Relaxed structures from a DFT study of O2 adsorbed on Rh(111) precovered with 1.9 (Cp) per nm²

They can include metastable forms and reference structures, such as a clean host or a free molecule. Learned potentials proposed many of the starting structures, and made any amorphous part.

A slab (C15H15O2Rh100), relaxed in rev-vdW-DF2 with the first 50 atoms held:
132
Lattice="13.4753 0 0 -6.7377 11.67 0 0 0 22.5" pbc="T T F"
Rh 0 1.556 6
Rh 2.695 1.556 6
Rh 5.39 1.556 6
Rh 8.085 1.556 6
Rh 10.78 1.556 6
Rh -1.347 3.89 6
Rh 1.348 3.89 6
Rh 4.043 3.89 6
Rh 6.738 3.89 6
Rh 9.433 3.89 6
Rh -2.695 6.224 6
Rh 0 6.224 6
Rh 2.695 6.224 6
Rh 5.39 6.224 6
Rh 8.085 6.224 6
Rh -4.043 8.558 6
Rh -1.347 8.558 6
Rh 1.348 8.558 6
Rh 4.043 8.558 6
Rh 6.738 8.558 6
Rh -5.39 10.892 6
Rh -2.695 10.892 6
Rh 0 10.892 6
Rh 2.695 10.892 6
Rh 5.39 10.892 6
Rh 1.348 0.778 8.2
Rh 4.043 0.778 8.2
Rh 6.738 0.778 8.2
Rh 9.433 0.778 8.2
Rh 12.128 0.778 8.2
Rh 0 3.112 8.2
Rh 2.695 3.112 8.2
Rh 5.39 3.112 8.2
Rh 8.085 3.112 8.2
Rh 10.78 3.112 8.2
Rh -1.347 5.446 8.2
Rh 1.348 5.446 8.2
Rh 4.043 5.446 8.2
Rh 6.738 5.446 8.2
Rh 9.433 5.446 8.2
Rh -2.695 7.78 8.2
Rh 0 7.78 8.2
Rh 2.695 7.78 8.2
Rh 5.39 7.78 8.2
Rh 8.085 7.78 8.2
Rh -4.043 10.114 8.2
Rh -1.347 10.114 8.2
Rh 1.348 10.114 8.2
Rh 4.043 10.114 8.2
Rh 6.738 10.114 8.2
Rh 4.044 6.995 10.349
Rh 4.041 11.664 10.328
Rh 2.699 0.008 10.381
Rh 13.463 0.001 10.389
Rh 1.343 2.331 10.364
Rh 4.03 2.323 10.373
Rh 6.743 2.34 10.369
Rh 9.444 2.334 10.402
Rh 12.119 2.325 10.387
Rh 5.397 4.647 10.374
Rh 0.008 4.666 10.376
Rh 2.679 4.658 10.375
Rh 8.088 4.663 10.373
Rh 10.775 4.657 10.385
Rh -1.353 7.003 10.37
Rh 1.345 7.012 10.369
Rh 6.747 6.992 10.36
Rh 9.43 6.994 10.362
Rh -5.387 9.342 10.356
Rh -2.686 9.332 10.365
Rh 0.003 9.336 10.374
Rh 2.68 9.329 10.377
Rh 5.388 9.338 10.363
Rh -1.329 11.666 10.373
Rh 1.351 11.661 10.41
Rh 5.384 1.556 12.511
Rh 8.06 1.558 12.505
Rh -1.353 3.923 12.513
Rh 4.054 3.901 12.505
Rh -2.681 6.248 12.514
Rh 0.008 6.214 12.509
Rh 2.704 6.234 12.515
Rh 5.366 6.239 12.504
Rh 4.054 8.512 12.505
Rh -4.048 8.559 12.521
Rh 6.739 8.564 12.519
Rh -5.398 10.854 12.51
Rh -2.708 10.898 12.508
Rh 2.743 10.918 12.537
Rh 0.017 1.559 12.562
Rh 10.796 1.593 12.592
Rh 8.078 6.255 12.598
Rh -1.367 8.553 12.609
Rh 5.372 10.888 12.598
Rh 2.704 1.545 12.703
Rh 1.355 3.908 12.704
Rh 6.714 3.9 12.701
Rh 9.437 3.911 12.701
Rh 1.357 8.549 12.698
Rh 0.003 10.904 12.704
O 4.043 11.134 14.213
O 10.728 0.892 14.452
C 0.444 1.796 14.624
C 8.062 5.707 14.64
C -0.888 8.837 14.648
C 1.804 1.228 14.699
C 2.761 2.299 14.743
C 0.611 3.26 14.692
C 7.333 3.449 14.737
C 8.81 3.454 14.739
C 2.014 3.575 14.742
C 6.885 4.815 14.698
C 9.244 4.822 14.705
C 0.463 8.242 14.708
C 1.44 9.291 14.737
C -0.689 10.301 14.709
C 0.72 10.583 14.735
H 1.994 0.215 15.059
H -0.406 1.307 15.112
H 6.754 2.619 15.146
H 9.398 2.619 15.124
H -0.18 3.92 15.053
H 5.915 5.156 15.065
H 10.212 5.167 15.073
H 0.64 7.227 15.069
H 2.454 9.197 15.129
H -1.461 10.976 15.083
H 1.172 11.492 15.135
H 3.766 2.215 15.16
H 2.429 4.492 15.163
H 8.056 6.66 15.18
H -1.719 8.372 15.189

A slab (C15H15O2Rh100), relaxed in rev-vdW-DF2 with the first 50 atoms held:
132
Lattice="13.4753 0 0 -6.7377 11.67 0 0 0 22.5" pbc="T T F"
Rh 0 1.556 6
Rh 2.695 1.556 6
Rh 5.39 1.556 6
Rh 8.085 1.556 6
Rh 10.78 1.556 6
Rh -1.347 3.89 6
Rh 1.348 3.89 6
Rh 4.043 3.89 6
Rh 6.738 3.89 6
Rh 9.433 3.89 6
Rh -2.695 6.224 6
Rh 0 6.224 6
Rh 2.695 6.224 6
Rh 5.39 6.224 6
Rh 8.085 6.224 6
Rh -4.043 8.558 6
Rh -1.347 8.558 6
Rh 1.348 8.558 6
Rh 4.043 8.558 6
Rh 6.738 8.558 6
Rh -5.39 10.892 6
Rh -2.695 10.892 6
Rh 0 10.892 6
Rh 2.695 10.892 6
Rh 5.39 10.892 6
Rh 1.348 0.778 8.2
Rh 4.043 0.778 8.2
Rh 6.738 0.778 8.2
Rh 9.433 0.778 8.2
Rh 12.128 0.778 8.2
Rh 0 3.112 8.2
Rh 2.695 3.112 8.2
Rh 5.39 3.112 8.2
Rh 8.085 3.112 8.2
Rh 10.78 3.112 8.2
Rh -1.347 5.446 8.2
Rh 1.348 5.446 8.2
Rh 4.043 5.446 8.2
Rh 6.738 5.446 8.2
Rh 9.433 5.446 8.2
Rh -2.695 7.78 8.2
Rh 0 7.78 8.2
Rh 2.695 7.78 8.2
Rh 5.39 7.78 8.2
Rh 8.085 7.78 8.2
Rh -4.043 10.114 8.2
Rh -1.347 10.114 8.2
Rh 1.348 10.114 8.2
Rh 4.043 10.114 8.2
Rh 6.738 10.114 8.2
Rh -1.348 7.012 10.345
Rh 0.001 0.013 10.372
Rh 5.389 0.004 10.369
Rh 8.079 0.002 10.357
Rh 10.78 0.016 10.375
Rh -1.346 2.34 10.364
Rh 1.34 2.327 10.38
Rh 4.056 2.329 10.374
Rh 6.727 2.341 10.383
Rh 9.443 2.331 10.375
Rh -2.692 4.688 10.392
Rh -0.008 4.685 10.396
Rh 2.692 4.662 10.357
Rh 5.394 4.682 10.37
Rh 8.092 4.677 10.381
Rh -4.035 6.99 10.408
Rh 1.328 6.994 10.392
Rh 4.053 6.991 10.374
Rh 6.744 6.999 10.373
Rh -2.707 9.345 10.37
Rh 0 9.345 10.355
Rh 2.703 9.334 10.352
Rh 5.4 9.337 10.365
Rh 8.079 9.33 10.359
Rh -4.031 11.663 10.371
Rh 2.684 1.566 12.506
Rh 8.098 1.562 12.507
Rh 1.383 3.899 12.516
Rh 4.034 3.898 12.519
Rh 6.729 3.875 12.51
Rh 9.413 3.883 12.512
Rh 2.687 6.214 12.526
Rh -4.041 8.575 12.504
Rh -1.342 8.582 12.475
Rh 1.357 8.565 12.517
Rh 4.013 8.569 12.507
Rh -5.391 10.881 12.51
Rh 2.681 10.876 12.515
Rh 5.385 10.86 12.505
Rh -1.346 3.851 12.568
Rh -2.664 6.217 12.623
Rh 6.734 8.576 12.605
Rh 0.019 10.888 12.591
Rh 0.017 1.539 12.69
Rh 10.762 1.531 12.699
Rh 5.393 1.569 12.711
Rh -0.016 6.227 12.65
Rh 5.365 6.226 12.708
Rh 8.089 6.218 12.686
Rh -2.706 10.88 12.698
O -2.07 6.434 14.491
O -0.659 6.451 14.502
C -1.335 3.314 14.627
C 6.761 7.999 14.64
C -0.463 11.151 14.634
C 6.08 0.945 14.705
C -0.608 1.056 14.726
C 11.388 1.063 14.729
C 4.672 1.232 14.744
C -0.161 2.422 14.693
C 10.958 2.435 14.698
C 7.479 5.738 14.729
C 6.002 5.751 14.74
C 5.572 7.122 14.708
C 7.935 7.1 14.691
C -1.815 10.557 14.693
C -2.79 11.613 14.738
H -0.031 0.224 15.131
H 10.803 0.238 15.138
H 6.853 1.617 15.082
H 0.807 2.764 15.064
H 9.994 2.784 15.072
H -1.326 4.284 15.13
H 5.412 4.929 15.149
H 8.061 4.907 15.13
H 8.914 7.421 15.053
H 4.608 7.47 15.083
H -1.989 9.541 15.054
H -3.795 11.509 15.15
H 4.234 2.143 15.154
H 6.772 8.944 15.194
H 0.364 10.679 15.177

A slab (C15H15O2Rh100), relaxed in rev-vdW-DF2 with the first 50 atoms held:
132
Lattice="13.4753 0 0 -6.7377 11.67 0 0 0 22.5" pbc="T T F"
Rh 0 1.556 6
Rh 2.695 1.556 6
Rh 5.39 1.556 6
Rh 8.085 1.556 6
Rh 10.78 1.556 6
Rh -1.347 3.89 6
Rh 1.348 3.89 6
Rh 4.043 3.89 6
Rh 6.738 3.89 6
Rh 9.433 3.89 6
Rh -2.695 6.224 6
Rh 0 6.224 6
Rh 2.695 6.224 6
Rh 5.39 6.224 6
Rh 8.085 6.224 6
Rh -4.043 8.558 6
Rh -1.347 8.558 6
Rh 1.348 8.558 6
Rh 4.043 8.558 6
Rh 6.738 8.558 6
Rh -5.39 10.892 6
Rh -2.695 10.892 6
Rh 0 10.892 6
Rh 2.695 10.892 6
Rh 5.39 10.892 6
Rh 1.348 0.778 8.2
Rh 4.043 0.778 8.2
Rh 6.738 0.778 8.2
Rh 9.433 0.778 8.2
Rh 12.128 0.778 8.2
Rh 0 3.112 8.2
Rh 2.695 3.112 8.2
Rh 5.39 3.112 8.2
Rh 8.085 3.112 8.2
Rh 10.78 3.112 8.2
Rh -1.347 5.446 8.2
Rh 1.348 5.446 8.2
Rh 4.043 5.446 8.2
Rh 6.738 5.446 8.2
Rh 9.433 5.446 8.2
Rh -2.695 7.78 8.2
Rh 0 7.78 8.2
Rh 2.695 7.78 8.2
Rh 5.39 7.78 8.2
Rh 8.085 7.78 8.2
Rh -4.043 10.114 8.2
Rh -1.347 10.114 8.2
Rh 1.348 10.114 8.2
Rh 4.043 10.114 8.2
Rh 6.738 10.114 8.2
Rh 4.039 6.997 10.347
Rh 4.046 11.664 10.33
Rh 5.39 0.004 10.37
Rh 8.103 0.007 10.4
Rh 1.34 2.334 10.361
Rh 4.05 2.326 10.361
Rh 6.744 2.332 10.369
Rh 9.439 2.32 10.393
Rh 12.111 2.335 10.399
Rh -0.003 4.664 10.373
Rh 2.692 4.656 10.366
Rh 5.406 4.661 10.37
Rh 8.078 4.664 10.381
Rh 10.784 4.657 10.376
Rh -4.038 7.009 10.38
Rh -1.336 6.993 10.366
Rh 1.333 6.992 10.374
Rh 6.742 7.011 10.366
Rh -5.389 9.333 10.373
Rh -2.703 9.327 10.378
Rh 0 9.343 10.354
Rh 2.698 9.34 10.366
Rh 5.405 9.326 10.376
Rh -4.051 11.663 10.365
Rh 6.731 11.66 10.396
Rh 0.021 1.55 12.504
Rh 2.697 1.557 12.517
Rh 4.021 3.902 12.507
Rh 9.436 3.916 12.505
Rh -2.701 6.242 12.501
Rh 2.715 6.24 12.506
Rh 5.373 6.231 12.512
Rh 8.078 6.215 12.505
Rh 4.028 8.514 12.508
Rh -1.331 8.568 12.515
Rh 1.347 8.569 12.528
Rh -2.674 10.902 12.513
Rh 0.011 10.861 12.513
Rh 5.351 10.902 12.538
Rh 5.367 1.546 12.597
Rh 10.776 1.584 12.585
Rh 1.368 3.886 12.599
Rh -5.397 10.906 12.603
Rh 2.714 10.892 12.601
Rh 8.064 1.56 12.681
Rh -1.348 3.901 12.688
Rh 6.715 3.914 12.697
Rh 0.016 6.248 12.705
Rh -4.024 8.563 12.692
Rh 6.721 8.553 12.704
O 4.079 11.129 14.211
O 10.892 0.889 14.442
C 5.836 1.833 14.636
C 0.864 4.16 14.637
C -5.419 10.321 14.642
C 7.204 1.276 14.697
C 8.148 2.355 14.73
C 5.992 3.301 14.694
C -0.498 3.586 14.689
C 7.393 3.622 14.735
C -1.455 4.657 14.729
C 0.691 5.627 14.705
C -0.713 5.934 14.74
C 7.39 8.045 14.735
C -4.608 8.089 14.727
C 6.904 9.396 14.713
C -4.211 9.471 14.693
H -0.704 2.572 15.041
H 7.417 0.27 15.064
H 9.166 2.255 15.108
H 5.2 3.96 15.055
H 7.805 4.545 15.146
H -2.467 4.563 15.129
H 1.472 6.293 15.077
H -1.132 6.855 15.147
H 6.83 7.197 15.132
H -3.999 7.28 15.134
H 5.929 9.706 15.09
H -3.25 9.841 15.056
H 5.018 1.347 15.18
H 1.682 3.68 15.187
H -5.446 11.271 15.188

A slab (C15H15O2Rh100), relaxed in rev-vdW-DF2 with the first 50 atoms held:
132
Lattice="13.4753 0 0 -6.7377 11.67 0 0 0 22.5" pbc="T T F"
Rh 0 1.556 6
Rh 2.695 1.556 6
Rh 5.39 1.556 6
Rh 8.085 1.556 6
Rh 10.78 1.556 6
Rh -1.347 3.89 6
Rh 1.348 3.89 6
Rh 4.043 3.89 6
Rh 6.738 3.89 6
Rh 9.433 3.89 6
Rh -2.695 6.224 6
Rh 0 6.224 6
Rh 2.695 6.224 6
Rh 5.39 6.224 6
Rh 8.085 6.224 6
Rh -4.043 8.558 6
Rh -1.347 8.558 6
Rh 1.348 8.558 6
Rh 4.043 8.558 6
Rh 6.738 8.558 6
Rh -5.39 10.892 6
Rh -2.695 10.892 6
Rh 0 10.892 6
Rh 2.695 10.892 6
Rh 5.39 10.892 6
Rh 1.348 0.778 8.2
Rh 4.043 0.778 8.2
Rh 6.738 0.778 8.2
Rh 9.433 0.778 8.2
Rh 12.128 0.778 8.2
Rh 0 3.112 8.2
Rh 2.695 3.112 8.2
Rh 5.39 3.112 8.2
Rh 8.085 3.112 8.2
Rh 10.78 3.112 8.2
Rh -1.347 5.446 8.2
Rh 1.348 5.446 8.2
Rh 4.043 5.446 8.2
Rh 6.738 5.446 8.2
Rh 9.433 5.446 8.2
Rh -2.695 7.78 8.2
Rh 0 7.78 8.2
Rh 2.695 7.78 8.2
Rh 5.39 7.78 8.2
Rh 8.085 7.78 8.2
Rh -4.043 10.114 8.2
Rh -1.347 10.114 8.2
Rh 1.348 10.114 8.2
Rh 4.043 10.114 8.2
Rh 6.738 10.114 8.2
Rh 4.045 11.66 10.331
Rh 1.349 2.33 10.361
Rh 4.038 2.328 10.363
Rh 6.74 2.335 10.363
Rh 9.449 2.337 10.396
Rh 12.118 2.323 10.382
Rh -0.006 4.677 10.378
Rh 2.696 4.673 10.361
Rh 5.398 4.66 10.36
Rh 8.088 4.666 10.373
Rh 10.769 4.662 10.368
Rh -1.342 6.993 10.377
Rh 1.346 7 10.373
Rh 4.041 6.994 10.362
Rh 6.756 6.995 10.376
Rh 9.425 7.003 10.381
Rh -5.391 9.348 10.367
Rh -2.691 9.342 10.38
Rh 0.013 9.328 10.367
Rh 2.683 9.329 10.38
Rh 5.386 9.329 10.358
Rh -4.043 11.666 10.373
Rh -1.352 11.657 10.382
Rh 1.364 11.667 10.381
Rh 6.734 11.652 10.402
Rh 8.063 1.539 12.508
Rh -0.005 1.582 12.506
Rh 5.405 1.57 12.51
Rh -1.34 3.899 12.519
Rh 1.352 3.87 12.507
Rh 4.042 3.89 12.517
Rh -2.683 6.236 12.504
Rh 5.372 6.23 12.506
Rh -4.049 8.549 12.505
Rh 4.065 8.539 12.493
Rh -1.356 8.57 12.503
Rh 6.726 8.561 12.515
Rh 0.015 10.897 12.518
Rh 2.696 1.579 12.605
Rh 10.791 1.596 12.597
Rh 6.714 3.882 12.606
Rh 2.711 6.213 12.597
Rh 2.708 10.921 12.591
Rh 5.36 10.887 12.583
Rh 9.43 3.896 12.679
Rh -0.006 6.213 12.709
Rh 8.073 6.244 12.71
Rh 1.355 8.57 12.688
Rh -5.414 10.893 12.684
Rh -2.681 10.894 12.703
O 4.038 11.145 14.215
O 10.809 0.904 14.451
C 2.678 0.998 14.638
C 7.223 4.158 14.641
C 2.227 6.517 14.634
C 1.492 0.116 14.691
C 3.855 0.105 14.704
C 8.582 3.58 14.69
C 9.544 4.646 14.727
C 7.4 5.625 14.708
C 0.867 5.938 14.704
C 8.806 5.926 14.738
C -0.096 7.005 14.74
C 2.048 7.984 14.69
C 0.643 8.284 14.732
C -4.809 10.417 14.726
C -3.331 10.41 14.732
H 8.788 2.565 15.039
H 2.827 8.661 15.049
H 4.822 0.441 15.085
H 0.52 0.455 15.054
H 10.556 4.545 15.122
H 0.681 4.931 15.081
H 6.621 6.29 15.085
H 9.233 6.842 15.149
H 0.224 9.208 15.133
H -5.402 9.592 15.125
H -2.754 9.578 15.14
H 2.679 1.945 15.19
H 6.403 3.681 15.191
H 3.049 6.045 15.185
H -1.103 6.915 15.151

A slab (C15H15Rh100), relaxed in rev-vdW-DF2 with the first 50 atoms held:
130
Lattice="13.4753 0 0 -6.7377 11.67 0 0 0 22.5" pbc="T T F"
Rh 0 1.556 6
Rh 2.695 1.556 6
Rh 5.39 1.556 6
Rh 8.085 1.556 6
Rh 10.78 1.556 6
Rh -1.347 3.89 6
Rh 1.348 3.89 6
Rh 4.043 3.89 6
Rh 6.738 3.89 6
Rh 9.433 3.89 6
Rh -2.695 6.224 6
Rh 0 6.224 6
Rh 2.695 6.224 6
Rh 5.39 6.224 6
Rh 8.085 6.224 6
Rh -4.043 8.558 6
Rh -1.347 8.558 6
Rh 1.348 8.558 6
Rh 4.043 8.558 6
Rh 6.738 8.558 6
Rh -5.39 10.892 6
Rh -2.695 10.892 6
Rh 0 10.892 6
Rh 2.695 10.892 6
Rh 5.39 10.892 6
Rh 1.348 0.778 8.2
Rh 4.043 0.778 8.2
Rh 6.738 0.778 8.2
Rh 9.433 0.778 8.2
Rh 12.128 0.778 8.2
Rh 0 3.112 8.2
Rh 2.695 3.112 8.2
Rh 5.39 3.112 8.2
Rh 8.085 3.112 8.2
Rh 10.78 3.112 8.2
Rh -1.347 5.446 8.2
Rh 1.348 5.446 8.2
Rh 4.043 5.446 8.2
Rh 6.738 5.446 8.2
Rh 9.433 5.446 8.2
Rh -2.695 7.78 8.2
Rh 0 7.78 8.2
Rh 2.695 7.78 8.2
Rh 5.39 7.78 8.2
Rh 8.085 7.78 8.2
Rh -4.043 10.114 8.2
Rh -1.347 10.114 8.2
Rh 1.348 10.114 8.2
Rh 4.043 10.114 8.2
Rh 6.738 10.114 8.2
Rh 0.004 0.011 10.365
Rh 2.704 0.011 10.381
Rh 8.072 0.002 10.379
Rh 10.773 0.001 10.357
Rh -1.338 2.335 10.36
Rh 1.351 2.334 10.373
Rh 4.032 2.327 10.374
Rh 6.735 2.345 10.373
Rh 9.432 2.347 10.377
Rh 0.013 4.67 10.377
Rh 2.683 4.661 10.377
Rh 5.396 4.652 10.379
Rh 8.088 4.666 10.373
Rh 10.777 4.658 10.383
Rh -1.351 7.004 10.37
Rh 1.345 7.013 10.371
Rh 4.045 6.994 10.357
Rh 6.748 6.993 10.363
Rh 9.431 6.995 10.363
Rh -5.385 9.342 10.358
Rh -2.685 9.332 10.366
Rh 0.001 9.336 10.373
Rh 2.68 9.33 10.372
Rh 5.391 9.335 10.357
Rh -1.334 11.667 10.374
Rh 8.086 1.545 12.507
Rh 10.792 1.544 12.516
Rh 5.389 1.555 12.512
Rh -1.359 3.895 12.51
Rh 4.054 3.901 12.508
Rh -2.678 6.24 12.514
Rh 0.006 6.211 12.51
Rh 2.706 6.239 12.518
Rh 5.367 6.245 12.51
Rh -4.048 8.558 12.523
Rh 4.06 8.553 12.518
Rh 6.736 8.566 12.523
Rh -5.395 10.857 12.512
Rh -2.708 10.895 12.509
Rh 2.727 10.908 12.507
Rh 5.385 10.885 12.525
Rh -0.016 1.541 12.602
Rh 8.084 6.247 12.601
Rh -1.365 8.55 12.613
Rh 2.7 1.54 12.7
Rh 1.345 3.903 12.706
Rh 6.721 3.893 12.7
Rh 9.449 3.89 12.7
Rh 1.362 8.549 12.695
Rh 0 10.908 12.702
C 0.474 1.822 14.641
C 8.086 5.679 14.64
C -0.86 8.843 14.645
C 1.833 1.243 14.701
C 2.798 2.308 14.735
C 0.654 3.288 14.703
C 7.343 3.425 14.733
C 8.821 3.422 14.733
C 2.06 3.59 14.736
C 6.904 4.794 14.699
C 9.264 4.789 14.701
C 0.497 8.258 14.702
C 1.467 9.318 14.73
C -0.671 10.309 14.704
C 0.736 10.602 14.73
H 2.018 0.232 15.068
H 3.806 2.218 15.141
H 6.759 2.598 15.14
H 9.404 2.591 15.136
H -0.125 3.956 15.075
H 2.489 4.507 15.142
H 5.937 5.14 15.069
H 10.233 5.128 15.074
H 0.682 7.249 15.072
H 2.479 9.222 15.127
H -1.446 10.98 15.081
H 1.173 11.516 15.134
H -0.349 1.345 15.185
H 8.087 6.631 15.183
H -1.684 8.376 15.197
